Relaxed structures: amorphous Zn39Si28W20Ga13 oxide

A learned potential made each cell by melting and quenching, and DFT then relaxed it at 0 K.

A cell of the glass, with its volume free (Ga4O61Si10W7Zn14), relaxed in r2SCAN+rVV10:
96
Lattice="10.9351 0 0 0 10.9351 0 0 0 10.9351" pbc="T T T"
Zn 10.682 0.6 0.614
O 8.854 3.46 0.616
Si 2.173 3.547 0.688
O 8.151 6.311 0.85
O 3.885 10.92 0.873
O 0.566 3.969 0.954
O 10.133 8.719 1.082
Zn 1.348 8.861 1.16
O 3.201 4.649 1.255
O 2.432 2.176 1.522
O 1.276 10.79 1.528
Si 7.757 0.726 1.583
W 7.988 4.739 1.611
Si 2.719 0.58 1.815
Zn 8.8 7.764 2.015
O 9.293 0.804 2.101
O 6.301 4.45 2.096
O 7.015 10.318 2.092
O 6.948 2.021 2.226
Si 3.42 5.067 2.81
O 4.258 6.431 2.804
O 1.726 8.173 2.94
O 8.892 4.814 3.093
O 7.211 7.91 3.096
O 3.093 0.352 3.384
O 4.342 3.813 3.532
O 9.983 7.303 3.534
Si 6.937 9.51 3.493
W 5.919 2.884 3.554
O 2.017 5.02 3.56
Ga 5.463 7.354 3.721
Zn 0.841 3.65 3.905
O 5.385 9.235 3.938
Zn 9.556 0.619 4.147
W 0.456 8.236 4.173
O 5.42 1.424 4.35
O 0.308 1.88 4.438
O 0.022 9.989 4.448
Zn 1.527 0.439 4.46
O 7.939 10.215 4.535
O 7.051 3.592 4.755
Zn 9.412 5.735 4.761
Zn 4.344 10.577 4.969
O 10.627 4.426 5.278
O 5.536 6.367 5.317
O 3.396 8.089 5.388
O 8.218 6.928 5.646
O 0.851 7.353 5.623
O 8.866 1.437 5.892
O 2.554 10.55 5.974
Zn 10.826 2.611 6.296
W 4.047 6.775 6.304
Ga 7.852 2.877 6.352
O 2.887 5.417 6.357
Zn 7.411 10.876 6.365
O 5.559 10.408 6.518
Zn 0.861 5.466 6.572
O 6.241 2.327 7.04
O 3.345 1.754 7.234
O 9.574 8.957 7.177
W 8.529 7.507 7.298
O 0.482 0.702 7.424
O 10.051 6.098 7.371
O 0.99 3.59 7.574
O 8.767 3.737 7.635
O 7.003 8.359 7.63
W 2.033 10.588 7.721
O 4.525 7.483 7.89
Ga 5.345 9.22 7.914
W 4.727 2.516 8.009
O 1.267 8.98 8.035
Zn 9.849 10.729 8.106
O 7.955 0.089 8.342
O 4.404 4.236 8.259
Si 9.257 5.083 8.376
O 3.684 9.991 8.435
O 1.623 6.404 8.483
Zn 2.464 4.711 8.563
O 8.043 6.154 8.646
Zn 1.181 2.241 8.939
Si 1.154 7.733 9.213
O 2.199 0.598 9.383
O 4.914 1.704 9.593
O 10.455 7.739 9.554
O 5.821 10.043 9.628
O 10.117 4.699 9.696
Si 7.39 10.459 9.762
Ga 4.066 0.054 10.024
O 2.375 3.433 10.043
O 10.424 10.349 9.982
O 8.183 9.077 10.209
O 10.638 2.09 10.263
Si 9.794 8.936 10.443
O 1.973 8.201 10.491
Si 10.336 3.56 10.809
O 7.628 0.679 10.906

A cell of the glass, with its volume free (Ga6O64Si10W7Zn14), relaxed in r2SCAN+rVV10:
101
Lattice="11.3221 0 0 0 11.3221 0 0 0 11.3221" pbc="T T T"
O 0.472 7.346 0.129
O 3.732 3.992 0.235
O 9.834 4.324 0.286
O 9.462 1.688 0.48
Ga 4.46 5.666 0.549
O 6.225 6.117 0.526
Ga 1.428 5.789 0.717
W 0.069 9.011 0.838
O 1.414 10.158 0.808
O 8.851 6.412 1.184
O 3.027 6.407 1.491
Si 7.308 6.42 1.729
Zn 10.55 1.795 1.953
O 0.375 5.115 1.984
O 3.882 8.834 1.993
W 9.888 5.085 2.194
O 10.332 9.152 2.258
Si 2.895 7.729 2.542
O 6.9 7.707 2.541
O 1.305 8.064 2.518
O 7.484 5.009 2.621
O 0.914 1.312 2.702
O 9.753 3.445 2.81
O 4.424 0.535 2.887
O 5.391 3.207 3.039
O 7.198 0.392 3.199
Zn 4.56 9.98 3.28
O 10.036 0.368 3.463
W 5.745 1.457 3.633
Si 6.448 4.331 3.734
O 5.294 5.557 3.687
O 9.856 6.115 3.662
Zn 11.32 8.64 3.884
Si 0.234 0.625 3.961
O 7.471 2.843 4.04
O 3.284 7.176 4.03
Zn 7.444 8.66 3.969
Ga 8.541 11.278 4.394
O 0.9 10.504 4.553
O 5.96 9.721 4.657
Si 4.387 6.279 4.799
O 8.774 9.551 4.938
O 3.366 9.695 5.039
O 5.518 1.416 5.34
O 0.139 1.549 5.302
O 6.887 4.618 5.376
Zn 10.158 5.835 5.506
O 11.078 7.9 5.574
O 3.636 5.235 5.743
Si 2.122 10.466 5.686
W 8.077 3.011 5.832
O 2.177 3.19 5.793
O 5.346 7.205 5.799
O 8.495 1.149 5.868
O 9.547 3.964 5.937
Ga 4.906 9.07 5.957
O 2.452 0.667 6.088
O 0.902 5.431 6.087
Si 1.395 1.887 6.25
Si 2.301 4.659 6.429
Zn 6.927 6.206 6.594
O 8.777 6.839 6.572
Zn 9.528 8.707 6.565
Ga 0.784 7.125 6.845
O 1.724 9.73 7.089
O 7.305 2.965 7.409
O 2.532 7.32 7.351
Zn 8.361 0.267 7.668
O 0.821 2.051 7.744
O 4.33 9.278 7.714
O 9.702 10.132 7.821
O 2.572 4.565 8.038
Si 2.776 8.794 7.972
O 6.562 10.918 8.035
Zn 9.31 6.024 8.311
O 11.039 6.998 8.356
O 7.192 5.79 8.542
O 9.55 4.2 8.923
Zn 6.815 3.922 9.012
O 4.924 3.612 9.059
O 9.282 1.01 9.297
Si 1.119 1.797 9.304
Ga 10.468 10.853 9.316
O 2.262 8.724 9.504
W 5.701 10.291 9.486
O 0.92 0.19 9.57
Zn 1.207 6.973 9.565
O 2.565 2.388 9.724
W 3.369 4.117 9.714
Zn 5.972 6.682 9.685
O 5.992 8.563 9.772
O 4.068 10.944 9.847
O 4.209 5.981 10.013
O 0.055 2.598 10.189
W 9.563 3.097 10.348
O 1.714 5.237 10.345
O 7.69 2.867 10.361
Zn 2.373 10.437 10.492
O 10.394 9.694 10.802
O 6.641 10.999 10.831
Zn 7.974 0.907 10.985

A cell of the glass, with its volume free (Ga4O61Si10W7Zn14), relaxed in r2SCAN+rVV10:
96
Lattice="11.1213 0 0 0 11.1213 0 0 0 11.1213" pbc="T T T"
O 7.16 7.199 0.257
O 6.198 1.577 0.426
Zn 6.713 5.185 0.457
W 7.692 0.381 0.646
O 7.462 9.8 0.819
O 0.702 1.77 1.205
O 2.655 5.805 1.203
O 9.649 8.067 1.157
Si 9.862 4.57 1.322
O 8.563 5.598 1.445
Si 8.277 7.265 1.474
O 11.101 5.561 1.586
Zn 2.92 8.769 1.782
O 2.395 10.717 1.832
O 5.71 5.026 2.049
O 9.549 3.32 2.228
Si 1.387 6.114 2.151
O 1.238 7.749 2.242
O 8.014 0.863 2.33
W 1.076 0.568 2.446
Zn 10.704 8.629 2.72
O 10.858 10.555 2.684
O 7.726 7.695 2.921
O 3.521 3.332 3.157
O 4.133 8.639 3.173
Zn 8.175 2.531 3.259
O 6.054 2.558 3.321
O 4.624 0.17 3.515
W 4.981 4.279 3.474
O 1.473 5.391 3.593
O 1.523 1.232 4.114
Si 5.486 1.325 4.25
Si 4.266 9.83 4.194
O 3.952 5.709 4.29
O 9.944 7.852 4.313
Si 8.306 7.942 4.447
Zn 2.661 2.637 4.899
Si 2.41 5.561 4.906
O 8.069 9.494 4.923
O 6.782 0.681 4.993
O 8.536 3.119 5.087
O 5.946 4.41 5.073
O 2.946 9.905 5.203
O 5.478 9.521 5.255
O 4.505 1.975 5.381
O 10.185 5.287 5.515
O 7.639 6.912 5.454
Zn 5.886 6.317 5.638
O 1.894 6.934 5.611
Zn 11.072 7.022 5.604
Si 6.86 10.292 5.613
Zn 1.738 0.138 5.813
O 2.253 4.255 5.838
W 9.509 3.906 6.327
Zn 3.163 8.262 6.263
O 10.802 2.597 6.395
Zn 5.45 3.056 6.619
O 4.598 7.132 6.758
O 2.109 1.733 6.868
O 0.385 10.534 7.004
O 6.95 10.449 7.205
O 10.972 7.77 7.41
O 8.149 4.291 7.579
W 1.077 2.883 7.836
O 5.504 4.551 7.818
O 10.832 4.356 8.013
O 2.483 8.936 8.106
W 0.666 9.172 8.113
O 5.671 1.933 8.23
Ga 5.145 7.235 8.462
Si 6.941 4.808 8.553
O 6.893 6.478 8.58
O 2.234 3.95 8.661
Si 6.837 9.949 8.734
O 5.455 9.014 8.939
O 0.457 1.89 9.143
Zn 4.004 4.438 9.108
O 8.146 9.086 9.051
Ga 10.814 5.296 9.597
O 4.174 6.268 9.685
Ga 8.012 7.45 9.726
Zn 3.695 9.612 9.733
O 6.7 0.077 9.752
O 9.584 6.621 9.797
O 0.119 9.467 9.776
O 3.888 0.359 9.858
W 5.207 1.557 9.913
O 7.056 4.234 10.029
O 1.031 6.524 10.011
O 4.346 3.051 10.368
Ga 2.724 6.712 10.734
Zn 10.852 7.835 10.8
O 9.201 0.807 10.894
Zn 10.589 2.092 10.855
O 10.206 4.044 10.891
O 2.96 8.502 11.028

A cell of the glass, with its volume free (Ga6O64Si10W7Zn14), relaxed in r2SCAN+rVV10:
101
Lattice="11.0232 0 0 0 11.0232 0 0 0 11.0232" pbc="T T T"
O 0.557 1.14 0.101
O 9.445 9.759 0.294
O 2.44 3.114 0.38
W 7.908 10.654 0.384
O 5.044 7.347 0.469
O 10.337 6.259 0.61
O 0.845 8.774 0.749
Si 9.696 4.778 0.796
O 5.369 3.697 0.924
O 6.468 9.227 0.963
Zn 10.153 1.942 1.218
O 3.73 10.199 1.276
O 8.183 5.052 1.501
O 10.55 3.74 1.642
Ga 10.721 7.697 1.679
Zn 3.518 3.38 1.846
Ga 6.928 3.784 2.025
Zn 2.249 9.118 2.074
O 7.76 10.944 2.171
W 5.556 8.332 2.254
O 8.073 2.439 2.508
O 9.311 8.088 2.696
O 3.053 5.078 2.797
O 6.439 6.911 2.76
O 3.75 8.037 2.826
Zn 8.347 6.444 2.878
O 10.098 0.849 2.96
O 0.821 6.821 3.038
O 3.743 2.488 3.518
O 1.089 9.63 3.464
O 6.023 3.893 3.628
O 5.939 9.437 3.623
W 8.491 1.03 3.691
W 1.774 5.582 3.874
O 6.431 1.241 4.096
O 0.788 4.203 4.293
Zn 9.632 9.011 4.314
O 8.88 5.259 4.389
W 5.25 2.486 4.525
O 8.254 10.455 4.698
Zn 3.707 8.09 4.797
Zn 10.043 3.773 4.981
Si 1.215 9.89 5.029
O 8.179 7.73 5.085
O 8.941 2.145 5.151
Ga 6.867 9.055 5.233
O 1.541 0.412 5.46
O 4.243 0.932 5.524
O 2.479 6.295 5.463
Si 8.462 6.21 5.641
O 5.367 7.85 5.631
O 10.825 9.47 5.734
O 2.383 9.006 5.758
O 5.544 3.166 6.176
Si 2.811 0.937 6.317
O 7.206 5.686 6.477
O 9.82 6.235 6.542
O 2.427 2.431 6.784
O 10.858 3.263 6.851
Ga 5.655 6.515 6.85
O 4.34 5.288 6.968
O 6.699 9.638 6.997
Zn 5.098 10.804 6.983
Si 2.877 5.908 7.095
Zn 9.355 2.14 7.192
O 3.223 10.922 7.538
Si 1.291 3.289 7.572
O 1.818 4.819 7.574
Zn 10.422 9.769 7.622
O 9.379 0.372 7.843
O 6.332 1.027 7.811
Zn 2.372 9.155 7.79
Ga 6.159 2.817 7.857
O 3.043 7.267 7.998
Si 9.781 6.806 8.074
O 9.131 8.315 8.074
Ga 7.677 10.88 8.062
O 7.97 3.363 8.159
O 5.714 7.211 8.634
O 0.181 6.656 8.708
Zn 7.307 8.232 8.735
O 8.575 6.001 8.837
O 0.824 9.541 8.949
O 1.214 2.657 9.066
O 5.026 2.965 9.27
Si 8.207 4.507 9.32
O 7.365 9.954 9.642
O 4.313 9.286 9.668
W 4.231 7.132 9.943
O 4.241 5.292 10.048
Zn 0.824 7.75 10.013
O 6.791 4.72 10.064
O 2.94 0.866 10.153
Si 5.328 4.093 10.351
O 9.354 4.071 10.366
Si 1.753 2.051 10.47
O 2.6 7.333 10.548
Zn 0.209 10.35 10.645
W 4.255 10.773 10.71
O 5.782 0.569 10.986
O 8.535 1.24 11.018

A cell of the glass, with its volume free (Ga4O61Si10W7Zn14), relaxed in r2SCAN+rVV10:
96
Lattice="10.6303 0 0 0 10.6303 0 0 0 10.6303" pbc="T T T"
Si 4.478 9.727 0.089
O 10.198 1.772 0.165
O 4.887 2.352 0.17
Zn 9.562 3.561 0.305
O 6.023 9.868 0.421
O 7.501 2.229 0.461
O 3.964 8.209 0.587
O 2.365 2.735 0.663
O 3.566 0.227 0.862
O 3.335 5.906 1.013
Si 3.669 1.831 1.075
Zn 6.955 8.321 1.083
O 8.778 5.282 1.184
Zn 6.852 5.349 1.463
O 0.419 6.899 1.529
O 0.346 4.236 1.6
Si 4.146 7.119 1.843
O 5.728 6.848 1.924
Si 10.181 5.634 1.972
Zn 7.155 2.041 2.392
Ga 1.705 3.315 2.431
O 6.404 3.8 2.524
O 0.155 9.816 2.46
O 3.62 2.325 2.632
O 7.822 9.048 2.648
Zn 1.17 8.076 2.755
O 8.753 1.098 2.929
O 3.164 7.601 3.014
O 1.05 1.716 3.119
O 5.869 0.73 3.154
W 10.367 0.555 3.454
O 9.857 5.675 3.583
O 4.158 4.726 3.727
W 6.69 9.824 3.804
Si 5.703 4.225 3.909
O 1.599 4.547 3.994
O 5.36 8.72 4.077
Ga 4.324 1.711 4.228
O 6.486 5.465 4.524
O 1.385 8.642 4.612
Zn 3.449 8.636 4.645
O 3.434 0.197 4.72
O 9.988 2.994 4.651
O 5.699 2.864 4.8
Si 2.99 4.462 4.851
W 10.158 4.639 5.136
O 10.3 10.481 5.161
O 3.078 2.903 5.347
O 7.434 10.287 5.312
O 7.579 7.657 5.426
O 8.55 4.912 5.937
O 10.395 6.934 5.903
O 3.259 5.474 6.087
W 0.23 8.608 6.081
W 7.023 6.228 6.18
Si 3.79 0.129 6.328
O 7.901 2.157 6.424
O 3.984 9.154 6.49
O 5.05 1.071 6.589
O 0.588 4.523 6.629
Zn 8.616 0.372 6.709
Ga 6.135 2.554 6.8
O 5.309 6.738 6.843
O 5.759 4.444 7.002
Zn 2.295 2.593 7.104
O 9.43 9.225 7.176
O 2.536 0.582 7.256
O 1.501 8.625 7.302
Si 4.317 5.243 7.37
Zn 5.293 8.579 7.726
O 7.789 6.476 7.835
Zn 8.65 2.922 7.96
O 3.549 3.922 8.113
Zn 10.552 5.474 8.216
O 7.045 9.035 8.154
O 9.472 1.154 8.452
O 1.06 2.586 8.628
Ga 2.259 9.816 8.585
O 6.585 2.41 8.693
O 3.872 6.348 8.722
O 10.008 7.213 8.801
W 8.556 8.308 8.916
O 9.252 4.28 9.11
O 4.073 9.662 9.133
Si 0.228 1.373 9.344
Zn 7.762 5.469 9.496
O 1.091 0.062 9.595
Zn 2.401 3.603 9.609
O 1.458 5.393 9.609
O 1.854 8.147 9.755
W 2.659 6.639 10.04
O 8.985 9.586 10.078
Si 6.278 2.904 10.18
O 7.646 7.313 10.249
O 6.323 4.523 10.343
Zn 8.472 0.74 10.353
